Relaxed crystal structures

Co2Te3O8 (C2/c), relaxed in r2SCAN:
{"group": "C2/c", "cell": {"a": 12.751, "b": 5.173, "c": 11.581, "beta": 99.07}, "sites": [["Co", "8f", 0.229, 0.2009, 0.351], ["Te", "4e", 0, 0.8459, 0.25], ["Te", "8f", 0.1354, 0.1963, 0.0548], ["O", "8f", 0.0808, 0.0729, 0.3561], ["O", "8f", 0.1132, 0.1213, 0.6386], ["O", "8f", 0.1983, 0.3718, 0.1918], ["O", "8f", 0.2388, 0.4911, 0.9705]]}

Co2Mn3O8 (Pmn21), relaxed in r2SCAN:
{"group": "Pmn2_1", "cell": {"a": 5.709, "b": 4.89, "c": 9.24}, "sites": [["Co", "2a", 0, 0.1694, 0], ["Co", "2a", 0, 0.1718, 0.395], ["Mn", "2a", 0, 0.8246, 0.6837], ["Mn", "4b", 0.2398, 0.6648, 0.1855], ["O", "2a", 0, 0.1601, 0.7925], ["O", "2a", 0, 0.4935, 0.5768], ["O", "2a", 0, 0.5342, 0.0706], ["O", "2a", 0, 0.8126, 0.2943], ["O", "4b", 0.2229, 0.017, 0.5649], ["O", "4b", 0.2396, 0.6583, 0.7903]]}

Ni2Te3O8 (C2/c), relaxed in r2SCAN:
{"group": "C2/c", "cell": {"a": 12.413, "b": 5.199, "c": 11.473, "beta": 98.57}, "sites": [["Ni", "8f", 0.2354, 0.1779, 0.3561], ["Te", "4e", 0, 0.818, 0.25], ["Te", "8f", 0.135, 0.184, 0.0573], ["O", "8f", 0.0823, 0.049, 0.354], ["O", "8f", 0.1129, 0.1495, 0.6315], ["O", "8f", 0.2025, 0.3441, 0.1977], ["O", "8f", 0.2339, 0.492, 0.9743]]}

Mn2Te3O8 (C2/c), relaxed in r2SCAN:
{"group": "C2/c", "cell": {"a": 12.879, "b": 5.376, "c": 11.895, "beta": 98.05}, "sites": [["Mn", "8f", 0.2296, 0.2004, 0.3503], ["Te", "4e", 0, 0.8578, 0.25], ["Te", "8f", 0.1375, 0.1894, 0.0569], ["O", "8f", 0.0777, 0.0747, 0.3524], ["O", "8f", 0.1154, 0.115, 0.6408], ["O", "8f", 0.1972, 0.3618, 0.1879], ["O", "8f", 0.2385, 0.4856, 0.9714]]}

K3Mn2O8 (R-3m), relaxed in r2SCAN:
{"group": "R-3m", "cell": {"a": 5.716, "c": 21.189}, "sites": [["K", "3a", 0, 0, 0], ["K", "6c", 0, 0, 0.2037], ["Mn", "6c", 0, 0, 0.4076], ["O", "6c", 0, 0, 0.3317], ["O", "18h", 0.1537, 0.8463, 0.5664]]}

K3MnCrO8 (R3m), relaxed in r2SCAN:
{"group": "R3m", "cell": {"a": 5.755, "c": 21.162}, "sites": [["K", "3a", 0, 0, 0], ["K", "3a", 0, 0, 0.1935], ["K", "3a", 0, 0, 0.7881], ["Cr", "3a", 0, 0, 0.4014], ["Mn", "3a", 0, 0, 0.5869], ["O", "3a", 0, 0, 0.3239], ["O", "3a", 0, 0, 0.6619], ["O", "9b", 0.1513, 0.8487, 0.5617], ["O", "9b", 0.8453, 0.1547, 0.4282]]}

Ni3(AsO4)2 (Cmce), relaxed in r2SCAN:
{"group": "Cmce", "cell": {"a": 5.902, "b": 11.264, "c": 8.158}, "sites": [["Ni", "4a", 0, 0, 0], ["Ni", "8e", 0.25, 0.1326, 0.25], ["As", "8f", 0, 0.1246, 0.6156], ["O", "8f", 0, 0.0022, 0.7492], ["O", "8f", 0, 0.2474, 0.7347], ["O", "16g", 0.2376, 0.1208, 0.4994]]}
